Relaxed point defects in SmRh6Ge4 (P-6m2)

Each is one defect in a periodic cell, named by the atoms that it adds and removes. Nearby atoms may have rearranged, and its site needn't be the most stable one. Unless it was free, the lattice is the bulk crystal's, which may come from another functional.

One interstitial H atom (Ge8HRh12Sm2), relaxed in r2SCAN with the lattice free:
23
Lattice="-3.5751 -6.2669 0 -7.1629 0.0073 0 0 0 -7.6426" pbc="T T T"
Ge -8.625 -5.072 -5.793
Ge -5.707 -5.06 -5.752
Ge -7.181 -2.511 -5.82
Rh -5.036 -1.273 -5.815
Rh -2.169 -1.282 -5.772
Rh -3.595 -3.803 -5.68
Rh -7.179 -5.813 -3.862
H -3.11 -4.078 -3.862
Rh -8.611 -3.346 -3.862
Rh -5.789 -3.296 -3.862
Ge -3.653 -1.961 -3.862
Sm -7.181 -0.17 -3.862
Ge -5.707 -5.06 -1.971
Rh -3.595 -3.803 -2.044
Rh -2.169 -1.282 -1.951
Ge -8.625 -5.072 -1.93
Ge -7.181 -2.511 -1.903
Rh -5.036 -1.273 -1.908
Sm -3.623 -6.249 -0.04
Rh -7.149 -5.891 -0.04
Rh -8.625 -3.391 -0.04
Rh -5.704 -3.406 -0.04
Ge -3.579 -2.144 -0.04
